Relaxed point defects in MgGeO3 (Cmcm)

Each is one defect in a periodic cell, named by the atoms that it adds and removes. Nearby atoms may have rearranged, and its site needn't be the most stable one. Unless it was free, the lattice is the bulk crystal's, which may come from another functional.

One O vacancy (Ge24Mg24O71, charge +2), loosely relaxed in r2SCAN:
119
Lattice="8.4284 0 -6.9308 8.4284 0 6.9308 0 -9.3411 -6.9308" pbc="T T T"
O 7.042 -8.054 -10.79
O 9.815 -8.054 -10.789
Ge 5.624 -9.323 -10.385
Ge 8.429 -9.3 -10.399
Ge 11.235 -9.322 -10.385
O 2.799 -8.573 -8.655
O 14.058 -8.573 -8.655
Mg 4.187 -7.114 -8.655
Mg 12.671 -7.114 -8.655
Mg 8.428 -2.444 -8.652
O 5.593 -8.571 -8.645
O 11.265 -8.571 -8.645
O 8.428 -8.54 -8.648
Mg 6.957 -7.174 -8.444
Mg 9.9 -7.175 -8.445
O 8.429 -5.885 -7.632
O 5.602 -5.912 -7.36
O 11.255 -5.912 -7.361
Ge 7.012 -4.686 -6.964
Ge 9.845 -4.686 -6.965
Ge 2.801 -9.333 -6.918
Ge 8.429 -9.339 -6.927
Ge 14.057 -9.333 -6.918
Ge 8.429 -0.031 -6.941
O 8.429 -3.485 -6.573
O 1.394 -8.112 -6.515
O 4.204 -8.104 -6.503
O 7.022 -8.108 -6.502
O 9.837 -8.107 -6.503
O 12.654 -8.104 -6.503
O 15.464 -8.113 -6.515
O 5.62 -3.453 -6.529
O 11.237 -3.453 -6.529
Mg 5.615 -6.928 -5.192
Mg 11.243 -6.928 -5.191
O 4.217 -5.451 -5.188
O 7.056 -5.488 -5.245
O 9.802 -5.488 -5.245
O 12.641 -5.451 -5.188
Mg 7.028 -2.227 -5.192
Mg 9.831 -2.228 -5.193
O 5.637 -0.759 -5.186
O 8.43 -0.771 -5.196
O 11.222 -0.759 -5.186
Mg 2.808 -6.919 -5.148
Mg 14.05 -6.919 -5.148
O 1.365 -5.476 -5.127
O 15.494 -5.477 -5.126
Mg 8.429 -6.976 -5.04
O 4.216 -8.097 -3.866
O 7.029 -8.132 -3.871
O 9.829 -8.133 -3.871
O 12.643 -8.097 -3.866
O 2.911 -3.375 -3.928
O 5.659 -3.44 -3.904
O 8.428 -3.442 -3.925
O 11.198 -3.44 -3.905
O 13.946 -3.374 -3.928
Ge 4.282 -4.664 -3.462
Ge 7.042 -4.673 -3.488
Ge 9.814 -4.673 -3.488
Ge 12.577 -4.664 -3.462
Ge 1.583 -4.531 -3.531
Ge 15.272 -4.531 -3.531
O 5.647 -5.908 -3.051
O 8.428 -5.91 -3.056
O 11.21 -5.908 -3.051
O 2.802 -5.87 -3.045
O 14.056 -5.871 -3.044
O 4.233 -1.227 -3.036
O 7.034 -1.204 -3.04
O 9.824 -1.203 -3.04
O 12.625 -1.226 -3.036
Mg 7.028 -7.122 -1.759
Mg 9.83 -7.122 -1.759
O 1.433 -3.891 -1.779
O 15.424 -3.891 -1.779
Mg 5.632 -2.413 -1.764
Mg 8.428 -2.401 -1.803
Mg 11.224 -2.413 -1.764
O 8.429 -8.582 -1.73
O 4.233 -3.886 -1.736
O 7.041 -3.883 -1.747
O 9.815 -3.883 -1.747
O 12.622 -3.887 -1.736
Mg 2.835 -2.397 -1.666
Mg 14.021 -2.397 -1.666
O 5.641 -5.898 -0.398
O 8.429 -5.9 -0.401
O 11.216 -5.898 -0.399
O 15.45 -1.25 -0.411
O 1.408 -1.25 -0.411
O 4.202 -1.24 -0.398
O 7.018 -1.229 -0.411
O 9.841 -1.229 -0.411
O 12.656 -1.241 -0.398
Ge 4.226 -4.673 0.005
Ge 7.027 -4.663 -0.02
Ge 9.83 -4.662 -0.021
Ge 12.632 -4.673 0.005
Ge 5.594 -0.005 0.013
Ge 11.265 -0.005 0.013
O 5.641 -3.448 0.424
O 8.428 -3.447 0.449
O 11.216 -3.448 0.424
Mg 8.429 -6.966 1.495
Mg 7 -2.185 1.572
Mg 9.86 -2.184 1.572
Mg 4.191 -2.217 1.739
Mg 12.668 -2.218 1.74
O 5.604 -0.769 1.737
O 8.43 -0.791 1.729
O 11.255 -0.769 1.737
O 8.428 -3.585 3.101
Ge 5.616 -0.016 3.478
Ge 8.428 -0.046 3.481
Ge 11.244 -0.016 3.478
O 7.023 -1.265 3.883
O 9.835 -1.264 3.883

One O vacancy (Ge24Mg24O71, charge +1, atomic moments summing to 0.6 μB), relaxed in r2SCAN:
119
Lattice="8.4284 0 -6.9308 8.4284 0 6.9308 0 -9.3411 -6.9308" pbc="T T T"
O 7.037 -8.07 -10.798
O 9.82 -8.069 -10.798
Ge 5.624 -9.332 -10.385
Ge 8.429 -9.305 -10.398
Ge 11.233 -9.332 -10.385
O 2.804 -8.563 -8.657
O 14.053 -8.562 -8.657
O 8.429 -8.537 -8.651
Mg 4.196 -7.102 -8.669
Mg 12.662 -7.102 -8.669
Mg 8.429 -2.419 -8.682
O 5.596 -8.572 -8.648
O 11.261 -8.572 -8.648
Mg 6.964 -7.152 -8.486
Mg 9.894 -7.151 -8.487
O 8.429 -5.886 -7.549
O 5.613 -5.906 -7.357
O 11.244 -5.906 -7.357
Ge 7.023 -4.672 -6.955
Ge 9.835 -4.671 -6.955
Ge 2.808 -9.334 -6.92
Ge 14.05 -9.333 -6.92
Ge 8.429 -0.024 -6.941
O 1.397 -8.114 -6.514
O 4.211 -8.11 -6.499
O 7.019 -8.107 -6.506
O 9.839 -8.107 -6.506
O 12.647 -8.109 -6.499
O 15.461 -8.114 -6.514
O 8.429 -3.463 -6.531
O 5.621 -3.448 -6.521
O 11.237 -3.448 -6.52
Mg 5.613 -6.918 -5.208
Mg 11.245 -6.918 -5.207
O 1.369 -5.476 -5.18
O 4.21 -5.455 -5.198
O 7.047 -5.475 -5.235
O 9.812 -5.475 -5.235
O 12.649 -5.455 -5.197
O 15.49 -5.476 -5.179
Mg 7.027 -2.233 -5.206
Mg 9.831 -2.232 -5.206
O 5.629 -0.769 -5.187
O 8.429 -0.772 -5.196
O 11.23 -0.769 -5.187
Mg 2.801 -6.913 -5.129
Mg 8.429 -6.949 -5.061
Mg 14.057 -6.913 -5.13
O 4.215 -8.106 -3.871
O 7.027 -8.117 -3.876
O 9.831 -8.117 -3.876
O 12.643 -8.106 -3.872
O 2.827 -3.433 -3.906
O 5.626 -3.44 -3.901
O 8.429 -3.437 -3.909
O 11.231 -3.439 -3.901
O 14.029 -3.432 -3.906
Ge 4.226 -4.67 -3.465
Ge 7.028 -4.667 -3.488
Ge 9.83 -4.667 -3.488
Ge 12.63 -4.67 -3.465
Ge 1.441 -4.616 -3.493
Ge 15.416 -4.614 -3.494
O 5.632 -5.902 -3.059
O 8.429 -5.905 -3.064
O 11.226 -5.902 -3.059
O 2.805 -5.9 -3.045
O 14.053 -5.899 -3.044
O 4.223 -1.234 -3.04
O 7.032 -1.21 -3.039
O 9.826 -1.21 -3.039
O 12.635 -1.234 -3.04
Mg 7.024 -7.106 -1.757
Mg 9.833 -7.107 -1.757
O 7.03 -3.885 -1.751
O 9.827 -3.885 -1.751
O 15.448 -3.872 -1.75
Mg 8.429 -2.413 -1.776
O 8.429 -8.567 -1.732
O 1.409 -3.872 -1.75
O 4.22 -3.887 -1.737
O 12.638 -3.887 -1.737
Mg 2.821 -2.412 -1.699
Mg 5.622 -2.423 -1.75
Mg 11.235 -2.423 -1.75
Mg 14.036 -2.412 -1.698
O 5.629 -5.899 -0.423
O 8.429 -5.908 -0.433
O 11.229 -5.899 -0.423
O 1.408 -1.242 -0.412
O 4.205 -1.237 -0.407
O 7.022 -1.231 -0.409
O 9.836 -1.231 -0.41
O 12.653 -1.237 -0.406
O 15.449 -1.241 -0.412
Ge 4.221 -4.672 0.001
Ge 7.024 -4.667 -0.021
Ge 9.834 -4.667 -0.021
Ge 12.636 -4.672 0.001
Ge 5.604 -0.012 0.015
Ge 8.429 0.001 0.007
Ge 11.254 -0.012 0.015
O 8.429 -3.451 0.412
O 5.632 -3.445 0.419
O 11.226 -3.445 0.419
Mg 8.429 -6.953 1.495
Mg 7.019 -2.229 1.666
Mg 9.839 -2.23 1.667
O 5.615 -0.784 1.742
O 8.429 -0.782 1.734
O 11.243 -0.784 1.742
Mg 4.203 -2.236 1.757
Mg 12.655 -2.235 1.757
O 8.428 -3.408 3.031
Ge 5.616 -0.007 3.475
Ge 8.429 -0.023 3.475
Ge 11.242 -0.007 3.475
O 7.02 -1.236 3.896
O 9.838 -1.235 3.896

One Mg vacancy (Ge24Mg23O72, charge -1, atomic moments summing to 0.9 μB), loosely relaxed in r2SCAN:
119
Lattice="8.4284 0 -6.9308 8.4284 0 6.9308 0 -9.3411 -6.9308" pbc="T T T"
O 6.965 -8.129 -10.781
O 9.892 -8.13 -10.78
Ge 8.43 -9.268 -10.448
O 8.427 -5.841 -9.907
O 2.82 -8.57 -8.673
O 5.609 -8.57 -8.655
O 11.248 -8.571 -8.655
O 14.037 -8.57 -8.673
O 8.428 -8.545 -8.677
Mg 4.214 -7.117 -8.663
Mg 7.012 -7.114 -8.738
Mg 9.844 -7.113 -8.736
Mg 12.642 -7.117 -8.666
Mg 8.428 -2.384 -8.58
O 5.6 -5.906 -7.355
O 8.428 -5.9 -7.355
O 11.256 -5.907 -7.354
Ge 8.429 -9.336 -6.943
Ge 7.013 -4.68 -6.929
Ge 9.842 -4.679 -6.929
O 1.464 -8.13 -6.549
O 4.228 -8.129 -6.519
O 7.03 -8.113 -6.511
O 9.828 -8.113 -6.511
O 12.631 -8.127 -6.518
O 15.393 -8.129 -6.548
O 5.609 -3.459 -6.5
O 8.428 -3.456 -6.495
O 11.247 -3.459 -6.501
Mg 2.523 -6.933 -5.198
Mg 5.535 -6.937 -5.198
Mg 8.429 -6.947 -5.198
Mg 11.321 -6.936 -5.2
Mg 14.335 -6.927 -5.2
O 4.14 -5.48 -5.2
O 7.002 -5.485 -5.2
O 9.855 -5.485 -5.199
O 12.715 -5.479 -5.199
Mg 7.026 -2.229 -5.2
Mg 9.831 -2.229 -5.2
O 5.605 -0.805 -5.199
O 8.429 -0.762 -5.199
O 11.254 -0.805 -5.199
O 4.227 -8.129 -3.879
O 7.029 -8.113 -3.886
O 9.828 -8.113 -3.887
O 12.631 -8.126 -3.88
O 5.609 -3.459 -3.899
O 8.429 -3.455 -3.904
O 11.248 -3.459 -3.898
O 2.816 -3.419 -3.875
O 14.041 -3.418 -3.877
Ge 8.428 -9.336 -3.455
Ge 4.196 -4.683 -3.472
Ge 7.014 -4.679 -3.471
Ge 9.842 -4.679 -3.469
Ge 12.66 -4.682 -3.471
Ge 1.389 -4.632 -3.456
Ge 15.466 -4.631 -3.456
Ge 5.611 -0.017 -3.463
Ge 11.245 -0.019 -3.463
O 7.034 -1.237 -3.06
O 9.823 -1.239 -3.059
O 2.771 -5.888 -3.045
O 5.601 -5.907 -3.045
O 8.428 -5.9 -3.043
O 11.256 -5.907 -3.043
O 14.086 -5.886 -3.044
O 4.211 -1.248 -3.042
O 12.647 -1.248 -3.041
O 7.023 -3.862 -1.751
O 9.832 -3.863 -1.75
Mg 8.428 -2.385 -1.817
O 8.428 -8.545 -1.721
Mg 7.013 -7.114 -1.663
Mg 9.843 -7.113 -1.663
O 1.404 -3.863 -1.717
O 4.214 -3.895 -1.734
O 12.642 -3.895 -1.734
O 15.451 -3.862 -1.717
Mg 2.815 -2.42 -1.742
Mg 5.613 -2.419 -1.728
Mg 11.243 -2.42 -1.725
Mg 14.041 -2.419 -1.738
O 8.425 -5.841 -0.491
O 5.656 -5.887 -0.424
O 11.198 -5.888 -0.423
O 1.395 -1.238 -0.407
O 4.219 -1.248 -0.425
O 7.024 -1.226 -0.429
O 9.833 -1.225 -0.429
O 12.639 -1.248 -0.425
O 15.462 -1.238 -0.406
Ge 8.429 -9.268 0.049
Ge 4.231 -4.682 0.004
Ge 12.623 -4.682 0.005
Ge 7.036 -4.632 -0.012
Ge 9.816 -4.633 -0.009
Ge 2.817 -0.018 -0.005
Ge 5.624 0 0
Ge 11.234 0 0
Ge 14.04 -0.018 -0.004
O 5.612 -3.418 0.408
O 8.426 -3.391 0.4
O 11.243 -3.419 0.409
O 7.029 -5.311 1.732
O 9.809 -5.325 1.733
Mg 4.221 -2.254 1.732
Mg 12.637 -2.254 1.734
Mg 7.034 -2.234 1.729
Mg 9.824 -2.235 1.731
O 5.624 -0.793 1.732
O 8.429 -0.778 1.732
O 11.234 -0.793 1.732
O 8.427 -3.391 3.062
Ge 5.624 -0.001 3.465
Ge 11.235 0.001 3.464
O 7.024 -1.226 3.894
O 9.834 -1.225 3.894

One Ge vacancy (Ge23Mg24O72, charge -4), loosely relaxed in r2SCAN:
119
Lattice="8.4284 0 -6.9308 8.4284 0 6.9308 0 -9.3411 -6.9308" pbc="T T T"
O 7.02 -8.129 -10.778
O 9.836 -8.129 -10.779
O 8.428 -5.884 -9.91
O 5.613 -8.553 -8.667
O 8.428 -8.583 -8.668
O 11.242 -8.553 -8.667
Mg 7.029 -7.129 -8.727
Mg 9.827 -7.129 -8.728
Mg 4.202 -7.109 -8.625
Mg 12.654 -7.11 -8.631
Mg 8.428 -2.068 -8.317
O 5.621 -5.903 -7.368
O 11.237 -5.904 -7.368
O 8.428 -5.896 -7.337
Ge 7.023 -4.669 -6.952
Ge 9.835 -4.67 -6.953
Ge 4.215 -4.671 -6.93
Ge 12.642 -4.673 -6.931
O 4.263 -8.105 -6.519
O 7.034 -8.103 -6.545
O 9.823 -8.103 -6.544
O 12.594 -8.106 -6.518
O 1.622 -7.952 -6.49
O 15.233 -7.954 -6.486
O 5.595 -3.491 -6.469
O 11.263 -3.492 -6.47
O 8.429 -3.428 -6.499
Mg 7.054 -2.132 -5.408
Mg 9.803 -2.131 -5.411
Mg 2.789 -6.95 -5.181
Mg 5.613 -6.931 -5.208
Mg 8.429 -6.906 -5.168
Mg 11.245 -6.932 -5.21
Mg 14.069 -6.95 -5.174
O 1.384 -5.483 -5.199
O 4.194 -5.477 -5.2
O 7.015 -5.455 -5.212
O 9.843 -5.455 -5.212
O 12.665 -5.478 -5.2
O 15.474 -5.483 -5.199
O 5.6 -0.783 -5.169
O 11.256 -0.782 -5.171
O 8.429 -0.809 -5.084
O 6.975 -8.089 -3.978
O 9.881 -8.088 -3.976
O 4.197 -8.109 -3.888
O 12.66 -8.11 -3.888
O 5.596 -3.451 -3.877
O 8.428 -3.452 -3.865
O 11.261 -3.451 -3.878
O 2.795 -3.447 -3.891
O 14.062 -3.448 -3.891
Ge 5.623 -9.324 -3.472
Ge 8.428 -9.28 -3.454
Ge 11.233 -9.324 -3.473
Ge 1.378 -4.672 -3.464
Ge 4.206 -4.671 -3.464
Ge 7.022 -4.672 -3.463
Ge 9.836 -4.671 -3.464
Ge 12.651 -4.671 -3.464
Ge 15.479 -4.671 -3.463
Ge 8.428 -0.063 -3.473
Ge 5.623 -0.019 -3.452
Ge 11.233 -0.019 -3.454
O 5.595 -5.891 -3.053
O 8.43 -5.89 -3.064
O 11.261 -5.891 -3.052
O 2.795 -5.895 -3.038
O 14.062 -5.895 -3.039
O 4.197 -1.233 -3.037
O 12.659 -1.232 -3.038
O 6.975 -1.254 -2.949
O 9.881 -1.254 -2.949
O 5.601 -8.56 -1.755
O 11.256 -8.56 -1.756
O 8.428 -8.532 -1.843
Mg 8.429 -2.435 -1.758
O 1.383 -3.858 -1.729
O 4.193 -3.864 -1.728
O 7.014 -3.886 -1.716
O 9.842 -3.886 -1.716
O 12.664 -3.864 -1.728
O 15.474 -3.858 -1.729
Mg 2.789 -2.393 -1.749
Mg 5.613 -2.411 -1.716
Mg 11.244 -2.411 -1.717
Mg 14.068 -2.392 -1.749
Mg 7.054 -7.212 -1.507
Mg 9.803 -7.209 -1.521
O 5.595 -5.851 -0.46
O 11.263 -5.851 -0.459
O 8.428 -5.914 -0.429
O 1.623 -1.389 -0.438
O 15.233 -1.389 -0.437
O 4.262 -1.236 -0.406
O 7.033 -1.239 -0.382
O 9.822 -1.239 -0.381
O 12.594 -1.236 -0.407
Ge 7.022 -4.674 0.024
Ge 9.835 -4.674 0.024
Ge 2.689 0.001 0.002
Ge 5.601 0 0.003
Ge 8.428 -0.001 0.002
Ge 11.255 -0.001 0.002
Ge 14.165 -0.001 0.004
O 5.62 -3.44 0.439
O 8.429 -3.447 0.409
O 11.237 -3.439 0.439
Mg 8.429 -7.273 1.391
Mg 4.202 -2.233 1.695
Mg 12.654 -2.233 1.699
O 5.614 -0.789 1.741
O 8.428 -0.76 1.742
O 11.243 -0.789 1.741
Mg 7.029 -2.214 1.802
Mg 9.827 -2.214 1.8
O 8.429 -3.458 2.982
O 7.02 -1.214 3.853
O 9.836 -1.213 3.852

One Ge vacancy (Ge23Mg24O72, charge -3, atomic moments summing to 0.9 μB), loosely relaxed in r2SCAN:
119
Lattice="8.4284 0 -6.9308 8.4284 0 6.9308 0 -9.3411 -6.9308" pbc="T T T"
O 7.025 -8.127 -10.786
O 9.831 -8.127 -10.787
O 8.428 -5.886 -9.915
O 5.616 -8.552 -8.67
O 8.428 -8.558 -8.656
O 11.24 -8.552 -8.67
Mg 7.024 -7.112 -8.719
Mg 9.831 -7.112 -8.717
O 7.046 -3.866 -8.657
O 9.81 -3.865 -8.657
Mg 4.203 -7.107 -8.631
Mg 12.653 -7.107 -8.634
Mg 8.427 -2.142 -8.331
O 5.619 -5.907 -7.366
O 11.238 -5.907 -7.365
O 8.429 -5.901 -7.335
Ge 4.214 -4.672 -6.929
Ge 7.02 -4.677 -6.948
Ge 9.837 -4.677 -6.948
Ge 12.643 -4.673 -6.93
O 4.252 -8.109 -6.521
O 7.029 -8.109 -6.527
O 9.827 -8.11 -6.528
O 12.606 -8.111 -6.521
O 1.599 -7.963 -6.488
O 15.257 -7.964 -6.487
O 5.598 -3.488 -6.473
O 11.259 -3.488 -6.473
O 8.428 -3.435 -6.498
Mg 7.032 -2.173 -5.413
Mg 9.824 -2.172 -5.415
Mg 2.788 -6.942 -5.181
Mg 5.609 -6.927 -5.211
Mg 8.429 -6.906 -5.173
Mg 11.249 -6.928 -5.213
Mg 14.07 -6.943 -5.175
O 1.383 -5.476 -5.201
O 4.193 -5.473 -5.201
O 7.015 -5.459 -5.209
O 9.843 -5.46 -5.209
O 12.665 -5.474 -5.201
O 5.61 -0.787 -5.171
O 11.247 -0.786 -5.171
O 8.427 -0.845 -5.067
O 6.999 -8.103 -3.963
O 9.859 -8.103 -3.963
O 4.203 -8.11 -3.891
O 12.655 -8.11 -3.891
O 2.795 -3.444 -3.885
O 5.599 -3.448 -3.874
O 8.428 -3.449 -3.87
O 11.258 -3.448 -3.875
O 14.063 -3.444 -3.886
Ge 5.62 -9.329 -3.468
Ge 8.429 -9.316 -3.48
Ge 11.237 -9.328 -3.469
Ge 1.379 -4.671 -3.463
Ge 4.205 -4.671 -3.464
Ge 7.021 -4.672 -3.464
Ge 9.836 -4.671 -3.464
Ge 12.652 -4.671 -3.464
Ge 15.478 -4.671 -3.463
Ge 5.62 -0.014 -3.458
Ge 11.236 -0.013 -3.458
Ge 8.428 -0.023 -3.447
O 5.598 -5.894 -3.054
O 8.429 -5.893 -3.059
O 11.258 -5.894 -3.053
O 2.795 -5.898 -3.041
O 14.062 -5.898 -3.042
O 4.202 -1.232 -3.035
O 7.001 -1.239 -2.966
O 9.855 -1.239 -2.967
O 12.654 -1.232 -3.035
O 8.428 -8.494 -1.866
O 5.61 -8.557 -1.755
O 11.246 -8.556 -1.755
Mg 8.429 -2.437 -1.754
O 4.193 -3.869 -1.726
O 7.015 -3.883 -1.719
O 9.842 -3.883 -1.719
O 12.663 -3.869 -1.727
Mg 2.787 -2.399 -1.748
Mg 5.608 -2.415 -1.714
Mg 11.248 -2.415 -1.714
Mg 14.069 -2.4 -1.747
Mg 7.035 -7.175 -1.509
Mg 9.822 -7.171 -1.518
O 5.6 -5.856 -0.455
O 11.258 -5.856 -0.454
O 8.429 -5.907 -0.43
O 1.599 -1.379 -0.438
O 15.257 -1.379 -0.439
O 4.251 -1.232 -0.404
O 7.029 -1.232 -0.4
O 9.827 -1.232 -0.4
O 12.604 -1.233 -0.404
Ge 7.02 -4.666 0.021
Ge 9.837 -4.666 0.021
Ge 2.69 0 0.002
Ge 5.598 0 0.003
Ge 8.428 0 0.002
Ge 11.258 -0.001 0.002
Ge 14.165 -0.002 0.002
O 5.619 -3.437 0.438
O 8.428 -3.442 0.407
O 11.238 -3.436 0.438
Mg 8.429 -7.197 1.405
O 7.047 -5.476 1.73
Mg 4.204 -2.235 1.701
Mg 12.652 -2.235 1.704
O 5.617 -0.791 1.744
O 8.429 -0.783 1.729
O 11.24 -0.79 1.744
Mg 7.025 -2.23 1.792
Mg 9.832 -2.23 1.793
O 8.429 -3.457 2.988
O 7.026 -1.214 3.86
O 9.831 -1.214 3.86

One interstitial O atom (Ge24Mg24O73, charge -2), loosely relaxed in r2SCAN:
121
Lattice="8.4284 0 -6.9308 8.4284 0 6.9308 0 -9.3411 -6.9308" pbc="T T T"
O 7.017 -8.083 -10.824
O 9.837 -8.089 -10.819
Ge 5.617 -9.327 -10.395
Ge 8.42 -9.302 -10.393
Ge 11.257 -9.304 -10.382
O 8.432 -5.914 -9.981
O 5.641 -8.496 -8.679
O 8.435 -8.545 -8.668
O 11.243 -8.532 -8.659
Mg 4.218 -7.063 -8.682
Mg 7.042 -7.063 -8.691
Mg 9.835 -7.064 -8.561
Mg 12.65 -7.055 -8.623
O 9.84 -3.929 -8.562
Mg 8.437 -2.501 -8.506
O 8.363 -5.917 -7.395
O 5.591 -5.935 -7.341
O 11.222 -5.838 -7.285
Ge 2.837 -9.296 -6.948
Ge 5.638 -9.297 -6.933
Ge 14.048 -9.328 -6.929
Ge 4.196 -4.683 -6.911
Ge 6.959 -4.698 -6.937
Ge 9.735 -4.743 -6.733
O 8.215 -3.424 -6.568
O 9.837 -8.195 -6.538
O 1.409 -8.095 -6.494
O 4.226 -8.051 -6.501
O 7.049 -8.135 -6.5
O 12.627 -8.118 -6.504
O 15.442 -8.081 -6.51
O 5.568 -3.451 -6.482
O 10.234 -3.81 -5.285
Mg 8.259 -7.113 -5.165
Mg 11.263 -6.963 -5.202
Mg 2.775 -6.926 -5.201
Mg 5.542 -6.912 -5.183
Mg 14.048 -6.868 -5.205
O 9.664 -5.93 -5.197
O 4.17 -5.468 -5.194
O 6.97 -5.501 -5.2
O 1.415 -5.449 -5.197
O 12.641 -5.406 -5.193
Mg 7.016 -2.291 -5.203
Mg 9.816 -2.009 -5.215
O 5.62 -0.78 -5.199
O 8.361 -0.723 -5.201
Mg 12.608 -2.263 -5.141
O 9.825 -8.202 -3.865
O 4.226 -8.071 -3.886
O 7.041 -8.146 -3.879
O 12.624 -8.119 -3.895
O 2.796 -3.451 -3.866
O 5.597 -3.456 -3.922
O 14.128 -3.424 -3.889
O 8.274 -3.416 -3.839
Ge 9.809 -4.661 -3.712
O 11.54 -3.236 -3.619
Ge 5.629 -9.32 -3.461
Ge 4.215 -4.684 -3.48
Ge 6.995 -4.696 -3.461
Ge 15.471 -4.662 -3.475
Ge 1.412 -4.682 -3.416
Ge 12.666 -4.629 -3.443
O 5.608 -5.941 -3.056
O 11.222 -5.859 -3.112
O 14.048 -5.903 -3.059
O 4.223 -1.236 -3.057
O 9.823 -1.207 -3.107
O 2.806 -5.914 -3.015
O 8.388 -5.904 -3.023
O 7.014 -1.196 -3.031
O 12.687 -1.142 -3.001
Mg 9.827 -7.04 -1.901
Mg 8.442 -2.496 -1.879
O 4.299 -3.94 -1.81
O 9.829 -3.932 -1.802
O 15.426 -3.914 -1.754
Mg 14.06 -2.428 -1.765
O 5.628 -8.518 -1.721
O 8.436 -8.545 -1.73
O 11.23 -8.519 -1.741
Mg 7.037 -7.072 -1.733
O 7.011 -3.911 -1.724
O 12.719 -3.936 -1.66
Mg 2.847 -2.515 -1.685
Mg 11.262 -2.52 -1.739
Mg 5.633 -2.428 -1.658
O 9.852 -1.273 -0.482
O 4.28 -1.075 -0.509
O 5.612 -5.899 -0.401
O 8.427 -5.924 -0.413
O 11.232 -5.912 -0.445
O 1.398 -1.205 -0.362
O 7.034 -1.222 -0.435
O 12.653 -1.234 -0.421
O 15.442 -1.195 -0.436
Ge 8.424 -9.296 -0.007
Ge 7.056 -4.671 -0.001
Ge 9.834 -4.685 -0.049
Ge 4.244 -4.597 0
Ge 8.45 -0.062 -0.028
Ge 11.24 -0.043 -0.012
O 3.28 -3.121 0.183
O 8.476 -3.454 0.413
O 5.765 -3.427 0.424
O 11.223 -3.447 0.412
Mg 8.44 -6.895 1.73
O 7.045 -5.46 1.735
Mg 6.997 -2.258 1.706
Mg 9.831 -2.326 1.734
Mg 12.659 -2.257 1.745
O 5.617 -0.773 1.731
O 8.443 -0.838 1.735
O 11.226 -0.832 1.732
O 2.861 -0.706 1.732
O 8.468 -3.453 3.066
Ge 8.444 -0.079 3.5
Ge 11.236 -0.043 3.479
O 9.851 -1.279 3.949
O 7.023 -1.237 3.903

One interstitial O atom (Ge24Mg24O73, charge -1, atomic moments summing to 0.9 μB), loosely relaxed in r2SCAN:
121
Lattice="8.4284 0 -6.9308 8.4284 0 6.9308 0 -9.3411 -6.9308" pbc="T T T"
O 7.019 -8.115 -10.799
O 9.817 -8.098 -10.781
Ge 8.406 -9.338 -10.371
Ge 11.236 -9.289 -10.357
O 8.427 -5.909 -10.002
Mg 7.031 -7.09 -8.756
O 5.64 -8.53 -8.66
O 8.431 -8.548 -8.65
O 14.039 -8.549 -8.651
Mg 4.22 -7.096 -8.709
Mg 9.825 -7.072 -8.671
Mg 12.647 -7.074 -8.677
O 9.806 -3.919 -8.667
O 11.235 -8.526 -8.639
Mg 8.412 -2.47 -8.592
O 8.366 -5.967 -7.391
O 5.55 -5.94 -7.386
O 11.227 -5.804 -7.297
Ge 6.899 -4.735 -6.984
Ge 2.806 -9.287 -6.914
Ge 5.611 -9.312 -6.925
Ge 8.427 -9.331 -6.919
Ge 14.043 -9.332 -6.919
Ge 9.673 -4.734 -6.889
O 8.116 -3.502 -6.589
O 1.401 -8.069 -6.464
O 4.212 -8.071 -6.466
O 7.018 -8.117 -6.478
O 9.835 -8.11 -6.493
O 12.636 -8.112 -6.493
O 15.451 -8.115 -6.48
O 5.52 -3.453 -6.55
O 10.293 -3.19 -6.341
Mg 7.032 -2.27 -5.335
Mg 0.028 -6.929 -5.155
Mg 2.8 -6.904 -5.201
Mg 5.572 -6.93 -5.162
Mg 11.229 -6.949 -5.171
O 1.409 -5.458 -5.203
O 4.192 -5.459 -5.203
O 6.976 -5.507 -5.222
O 9.781 -5.543 -5.181
O 12.678 -5.546 -5.18
O 5.632 -0.796 -5.199
O 8.426 -0.776 -5.181
O 11.236 -0.733 -5.154
Mg 8.38 -6.97 -5.137
Mg 14.078 -6.968 -5.141
Mg 9.825 -2.159 -4.832
Mg 12.648 -2.16 -4.834
O 4.224 -8.098 -3.851
O 7.023 -8.116 -3.868
O 9.828 -8.137 -3.871
O 12.641 -8.137 -3.871
O 2.801 -3.467 -3.941
O 8.441 -3.46 -3.939
O 14.017 -3.461 -3.938
O 5.614 -3.448 -3.929
O 11.229 -3.468 -3.849
Ge 1.404 -4.656 -3.462
Ge 4.196 -4.657 -3.463
Ge 7.011 -4.67 -3.52
Ge 9.819 -4.698 -3.484
Ge 12.639 -4.699 -3.486
Ge 15.449 -4.668 -3.522
Ge 5.638 -9.338 -3.442
Ge 5.61 -0.031 -3.447
O 5.603 -5.908 -3.07
O 8.403 -5.922 -3.066
O 11.229 -5.927 -3.058
O 14.058 -5.923 -3.067
O 4.239 -1.25 -3.06
O 2.801 -5.913 -3.036
O 7.036 -1.234 -3.016
O 9.837 -1.217 -3.007
O 12.634 -1.217 -3.009
Mg 7.012 -7.092 -1.811
Mg 9.822 -7.096 -1.782
O 7.061 -3.925 -1.807
O 9.826 -3.91 -1.757
O 12.63 -3.911 -1.758
O 15.395 -3.925 -1.806
O 8.404 -8.53 -1.729
O 11.236 -8.512 -1.727
O 4.22 -3.92 -1.736
Mg 5.611 -2.469 -1.675
Mg 11.227 -2.454 -1.651
Mg 8.418 -2.445 -1.684
Mg 14.036 -2.446 -1.686
Mg 2.798 -2.552 -1.168
O 5.666 -5.969 -0.46
O 8.479 -5.939 -0.457
O 1.394 -1.084 -0.505
O 4.218 -1.088 -0.502
O 11.23 -5.911 -0.437
O 7.03 -1.214 -0.415
O 9.836 -1.218 -0.421
O 12.635 -1.221 -0.42
O 15.443 -1.214 -0.414
Ge 7.128 -4.734 -0.053
Ge 8.432 -9.309 0.007
Ge 4.357 -4.738 0.04
Ge 9.859 -4.682 -0.008
Ge 12.599 -4.681 -0.008
Ge 11.236 -0.002 0.027
O 5.914 -3.498 0.343
O 8.51 -3.453 0.379
O 11.23 -3.433 0.383
O 3.733 -3.191 0.597
Mg 7.016 -2.27 1.581
O 7.053 -5.505 1.709
O 5.618 -0.778 1.749
O 8.413 -0.796 1.732
O 11.236 -0.799 1.745
Mg 9.828 -2.253 1.797
Mg 12.645 -2.253 1.787
O 8.416 -3.447 3
Ge 11.236 -0.051 3.514
Ge 8.432 -0.033 3.485
O 9.806 -1.25 3.87
O 7.006 -1.234 3.916
